Relaxed structures from a DFT study of interstitial C at the coincidence interface of tetragonal WSi2(110) with Ta-terminated WC-type TaN(0001)

They can include metastable forms and reference structures, such as a clean host or a free molecule. Learned potentials proposed many of the starting structures, and made any amorphous part.

A slab (CN27Si48Ta36W24), relaxed in r2SCAN with the first 30 atoms held:
136
Lattice="9.0291 0 0 4.4596 7.8509 0 0 0 35.37" pbc="T T F"
N 3.087 0.066 13.647
N 4.555 2.67 13.633
N 7.56 2.696 13.634
N 5.983 5.327 13.565
N 9.033 5.284 13.633
N 0.057 0.073 13.676
N 6.062 0.069 13.683
N 1.55 2.692 13.656
N 3.017 5.288 13.671
Ta 4.52 4.399 15.024
Ta 7.423 4.5 14.988
Ta 6.052 7.072 15.049
Ta 6.108 1.781 15.085
Ta 9.1 1.89 15.107
Ta 10.508 4.349 15.133
Ta 9.045 6.99 15.101
Ta 3.102 1.817 15.178
Ta 12.052 7.009 15.187
Si 5.632 5.585 17.247
Si 7.836 1.638 17.416
Si 10.167 2.918 17.395
Si 5.564 3.06 17.352
Si 10.132 5.704 17.4
Si 7.736 6.951 17.38
W 1.064 0.369 17.514
W 5.571 0.404 17.495
W 7.966 4.25 17.503
W 3.317 4.338 17.486
Si 3.318 1.665 17.698
Si 12.384 6.914 17.69
C 4.549 0.938 5.451
Ta 3.009 1.843 6.463
Ta 6.101 1.84 6.459
Ta 9.068 1.815 6.51
Ta 7.545 4.431 6.503
Ta 10.553 4.431 6.51
Ta 4.533 4.518 6.529
Ta 5.95 7.009 6.53
Ta 9.036 7.002 6.462
Ta 12.113 7.008 6.536
N 3.05 0.064 7.949
N 4.543 2.697 7.947
N 0.048 0.063 7.986
N 6.079 0.061 7.95
N 7.583 2.7 7.963
N 10.535 2.704 7.97
N 3.025 5.308 7.984
N 6.026 5.308 7.978
N 9.044 5.269 7.965
Ta 3.046 1.813 9.348
Ta 6.055 1.812 9.344
Ta 9.03 7.048 9.347
Ta 9.065 1.811 9.37
Ta 4.53 4.423 9.365
Ta 7.54 4.431 9.356
Ta 10.553 4.431 9.37
Ta 6.024 7.052 9.368
Ta 12.031 7.051 9.381
N 0.042 0.07 10.812
N 3.065 0.076 10.791
N 6.068 0.068 10.797
N 1.54 2.682 10.805
N 4.541 2.675 10.788
N 7.555 2.681 10.789
N 3.015 5.309 10.81
N 6.029 5.305 10.786
N 9.044 5.304 10.79
Ta 3.053 1.81 12.241
Ta 6.062 1.812 12.223
Ta 9.066 1.811 12.243
Ta 4.524 4.432 12.208
Ta 7.535 4.431 12.2
Ta 10.55 4.431 12.244
Ta 9.032 7.043 12.228
Ta 6.014 7.055 12.216
Ta 12.038 7.049 12.259
Si 6.73 1.045 19.737
W 4.484 2.364 19.748
Si 2.207 3.663 19.737
Si 6.737 3.661 19.701
Si 4.466 4.966 19.725
Si 8.974 4.961 19.728
W 6.711 6.267 19.737
Si 8.945 7.58 19.741
Si 2.202 1.026 19.799
W 8.992 2.337 19.753
W 11.205 6.273 19.761
Si 4.455 7.585 19.8
W 1.101 0.385 22.029
W 5.611 0.39 22.013
Si 3.36 1.705 22.027
Si 7.868 1.705 22.014
Si 5.598 3.005 22.029
Si 10.102 3.004 22.017
W 3.333 4.316 22.01
W 7.846 4.313 22.009
Si 5.591 5.621 22.017
Si 10.094 5.623 22.036
Si 7.818 6.92 22.011
Si 12.329 6.925 22.032
Si 2.221 1.042 24.301
Si 6.734 1.042 24.294
W 4.472 2.354 24.278
W 8.986 2.353 24.276
Si 2.21 3.664 24.295
Si 6.726 3.664 24.295
Si 4.449 4.967 24.294
Si 8.961 4.966 24.296
W 6.702 6.278 24.277
W 11.215 6.277 24.281
Si 4.438 7.588 24.303
Si 8.953 7.589 24.294
W 1.099 0.392 26.532
W 5.613 0.392 26.53
W 3.329 4.317 26.53
W 7.843 4.317 26.531
Si 3.355 1.705 26.585
Si 7.87 1.705 26.583
Si 5.588 3.005 26.583
Si 10.102 3.004 26.583
Si 5.585 5.63 26.583
Si 10.098 5.63 26.584
Si 7.817 6.929 26.584
Si 12.331 6.929 26.585
W 4.471 2.356 28.712
W 8.986 2.355 28.712
W 6.701 6.281 28.712
W 11.215 6.28 28.712
Si 2.186 1.025 28.871
Si 6.7 1.025 28.868
Si 2.241 3.685 28.868
Si 6.756 3.685 28.87
Si 4.416 4.95 28.869
Si 8.93 4.95 28.871
Si 4.471 7.61 28.871
Si 8.986 7.61 28.869

A slab (CN27Si48Ta36W24), relaxed in r2SCAN with the first 30 atoms held:
136
Lattice="9.0291 0 0 4.4596 7.8509 0 0 0 35.37" pbc="T T F"
N 3.087 0.066 13.647
N 4.555 2.67 13.633
N 7.56 2.696 13.634
N 5.983 5.327 13.565
N 9.033 5.284 13.633
N 0.057 0.073 13.676
N 6.062 0.069 13.683
N 1.55 2.692 13.656
N 3.017 5.288 13.671
Ta 4.52 4.399 15.024
Ta 7.423 4.5 14.988
Ta 6.052 7.072 15.049
Ta 6.108 1.781 15.085
Ta 9.1 1.89 15.107
Ta 10.508 4.349 15.133
Ta 9.045 6.99 15.101
Ta 3.102 1.817 15.178
Ta 12.052 7.009 15.187
Si 5.632 5.585 17.247
Si 7.836 1.638 17.416
Si 10.167 2.918 17.395
Si 5.564 3.06 17.352
Si 10.132 5.704 17.4
Si 7.736 6.951 17.38
W 1.064 0.369 17.514
W 5.571 0.404 17.495
W 7.966 4.25 17.503
W 3.317 4.338 17.486
Si 3.318 1.665 17.698
Si 12.384 6.914 17.69
C 1.543 2.69 5.312
Ta 3.033 1.823 6.439
Ta 9.08 1.821 6.442
Ta 10.554 4.415 6.44
Ta 6.06 1.831 6.513
Ta 4.548 4.44 6.519
Ta 7.529 4.442 6.517
Ta 6.022 7.032 6.521
Ta 9.021 7.042 6.513
Ta 12.056 7.041 6.516
N 0.046 0.052 7.979
N 3.062 0.051 7.975
N 6.07 0.068 7.972
N 1.535 2.685 8
N 4.561 2.692 7.974
N 7.539 2.692 7.974
N 3.034 5.315 7.977
N 6.032 5.304 7.96
N 9.029 5.315 7.974
Ta 3.047 1.812 9.356
Ta 6.055 1.812 9.361
Ta 9.065 1.812 9.357
Ta 4.528 4.429 9.356
Ta 7.545 4.429 9.354
Ta 10.552 4.431 9.356
Ta 9.03 7.048 9.363
Ta 12.037 7.047 9.37
Ta 6.019 7.051 9.359
N 0.042 0.072 10.808
N 3.061 0.077 10.802
N 6.073 0.066 10.813
N 1.539 2.682 10.808
N 4.538 2.677 10.799
N 7.559 2.679 10.797
N 6.028 5.305 10.783
N 9.048 5.301 10.797
N 12.042 5.307 10.806
Ta 3.053 1.81 12.241
Ta 6.063 1.811 12.227
Ta 9.066 1.811 12.237
Ta 4.524 4.433 12.204
Ta 7.535 4.431 12.198
Ta 10.55 4.431 12.238
Ta 9.033 7.042 12.232
Ta 6.014 7.054 12.212
Ta 12.038 7.049 12.255
Si 6.732 1.042 19.737
W 4.484 2.361 19.749
Si 2.208 3.661 19.737
Si 6.737 3.659 19.701
Si 4.467 4.964 19.725
Si 8.975 4.958 19.728
W 6.712 6.264 19.737
Si 8.946 7.578 19.74
Si 2.203 1.023 19.799
W 8.993 2.334 19.753
W 11.207 6.271 19.762
Si 4.456 7.583 19.8
W 1.103 0.38 22.029
W 5.613 0.385 22.014
Si 3.362 1.7 22.027
Si 7.87 1.7 22.014
Si 5.6 3.001 22.029
Si 10.104 2.999 22.017
W 3.335 4.311 22.01
W 7.848 4.309 22.009
Si 5.593 5.616 22.016
Si 10.096 5.618 22.036
Si 7.82 6.915 22.011
Si 12.331 6.92 22.032
Si 2.224 1.036 24.301
Si 6.737 1.036 24.294
W 4.475 2.347 24.278
W 8.989 2.346 24.277
Si 2.212 3.658 24.295
Si 6.729 3.658 24.295
Si 4.452 4.961 24.293
Si 8.964 4.959 24.296
W 6.705 6.271 24.277
W 11.218 6.271 24.281
Si 4.441 7.581 24.303
Si 8.956 7.582 24.294
W 1.102 0.384 26.532
W 5.616 0.383 26.53
W 3.332 4.309 26.53
W 7.846 4.309 26.531
Si 3.359 1.697 26.585
Si 7.873 1.697 26.583
Si 5.591 2.996 26.583
Si 10.105 2.996 26.583
Si 5.588 5.622 26.583
Si 10.101 5.622 26.584
Si 7.82 6.921 26.584
Si 12.334 6.921 26.585
W 4.474 2.346 28.712
W 8.989 2.346 28.712
W 6.704 6.272 28.713
W 11.218 6.271 28.712
Si 2.189 1.016 28.871
Si 6.703 1.016 28.868
Si 2.245 3.676 28.868
Si 6.759 3.676 28.87
Si 4.419 4.942 28.869
Si 8.933 4.942 28.871
Si 4.474 7.602 28.871
Si 8.989 7.602 28.869

A slab (CN27Si48Ta36W24), relaxed in r2SCAN with the first 30 atoms held:
136
Lattice="9.0291 0 0 4.4596 7.8509 0 0 0 35.37" pbc="T T F"
N 3.087 0.066 13.647
N 4.555 2.67 13.633
N 7.56 2.696 13.634
N 5.983 5.327 13.565
N 9.033 5.284 13.633
N 0.057 0.073 13.676
N 6.062 0.069 13.683
N 1.55 2.692 13.656
N 3.017 5.288 13.671
Ta 4.52 4.399 15.024
Ta 7.423 4.5 14.988
Ta 6.052 7.072 15.049
Ta 6.108 1.781 15.085
Ta 9.1 1.89 15.107
Ta 10.508 4.349 15.133
Ta 9.045 6.99 15.101
Ta 3.102 1.817 15.178
Ta 12.052 7.009 15.187
Si 5.632 5.585 17.247
Si 7.836 1.638 17.416
Si 10.167 2.918 17.395
Si 5.564 3.06 17.352
Si 10.132 5.704 17.4
Si 7.736 6.951 17.38
W 1.064 0.369 17.514
W 5.571 0.404 17.495
W 7.966 4.25 17.503
W 3.317 4.338 17.486
Si 3.318 1.665 17.698
Si 12.384 6.914 17.69
Ta 3.048 1.815 6.507
Ta 6.058 1.813 6.505
Ta 9.068 1.814 6.508
Ta 4.533 4.432 6.502
Ta 7.545 4.431 6.5
Ta 10.555 4.432 6.508
Ta 9.032 7.049 6.506
Ta 12.04 7.049 6.509
Ta 6.021 7.05 6.503
N 0.047 0.07 7.974
N 3.06 0.07 7.971
N 6.07 0.068 7.974
N 1.536 2.686 7.975
N 4.545 2.684 7.97
N 7.556 2.684 7.97
N 3.02 5.305 7.973
N 6.031 5.304 7.964
N 9.044 5.304 7.97
Ta 7.542 4.43 9.348
Ta 3.046 1.812 9.363
Ta 6.055 1.812 9.359
Ta 9.066 1.813 9.363
Ta 4.53 4.43 9.351
Ta 10.552 4.43 9.363
Ta 6.018 7.049 9.354
Ta 9.03 7.048 9.361
Ta 12.037 7.048 9.368
N 0.042 0.069 10.807
N 3.061 0.074 10.802
N 6.072 0.065 10.808
N 1.539 2.682 10.812
N 4.541 2.679 10.798
N 7.556 2.681 10.795
N 3.016 5.309 10.805
N 6.028 5.305 10.781
N 9.045 5.303 10.796
Ta 3.053 1.81 12.245
Ta 6.062 1.812 12.227
Ta 9.066 1.811 12.241
Ta 4.524 4.433 12.204
Ta 7.535 4.431 12.198
Ta 10.55 4.431 12.241
Ta 9.032 7.042 12.232
Ta 6.013 7.054 12.212
Ta 12.038 7.048 12.255
Si 6.731 1.041 19.737
W 4.484 2.36 19.749
Si 2.208 3.66 19.738
Si 6.737 3.658 19.701
Si 4.467 4.963 19.726
Si 8.975 4.957 19.729
W 6.711 6.263 19.736
Si 8.946 7.577 19.741
Si 2.203 1.023 19.799
W 8.992 2.334 19.752
W 11.207 6.269 19.76
Si 4.455 7.582 19.8
W 1.102 0.379 22.027
W 5.612 0.382 22.011
Si 3.362 1.698 22.029
Si 7.868 1.698 22.013
Si 5.598 2.998 22.032
Si 10.102 2.997 22.016
W 3.335 4.31 22.011
W 7.846 4.306 22.01
Si 5.593 5.615 22.018
Si 10.096 5.616 22.035
Si 7.819 6.913 22.012
Si 12.332 6.918 22.032
Si 2.222 1.032 24.303
Si 6.731 1.03 24.293
W 4.471 2.341 24.281
W 8.986 2.344 24.275
Si 2.214 3.653 24.29
Si 6.723 3.655 24.298
Si 4.456 4.957 24.296
Si 8.961 4.958 24.292
W 6.706 6.271 24.28
W 11.218 6.267 24.279
Si 4.445 7.58 24.301
Si 8.956 7.58 24.296
W 1.095 0.39 26.537
W 5.621 0.37 26.535
W 3.342 4.299 26.526
W 7.834 4.312 26.526
Si 3.35 1.692 26.592
Si 7.856 1.69 26.564
Si 5.593 2.986 26.6
Si 10.099 3.002 26.569
Si 5.584 5.625 26.6
Si 10.105 5.609 26.57
Si 7.826 6.919 26.591
Si 12.348 6.92 26.566
W 4.411 2.273 28.747
W 8.909 2.382 28.692
W 11.296 6.228 28.692
W 6.765 6.337 28.748
Si 6.748 0.998 28.891
Si 1.973 1.186 28.904
Si 2.22 3.694 28.857
Si 6.699 3.714 28.852
Si 4.476 4.895 28.851
Si 8.956 4.916 28.86
Si 9.202 7.424 28.903
Si 4.428 7.612 28.893
C 3.358 0.381 29.676
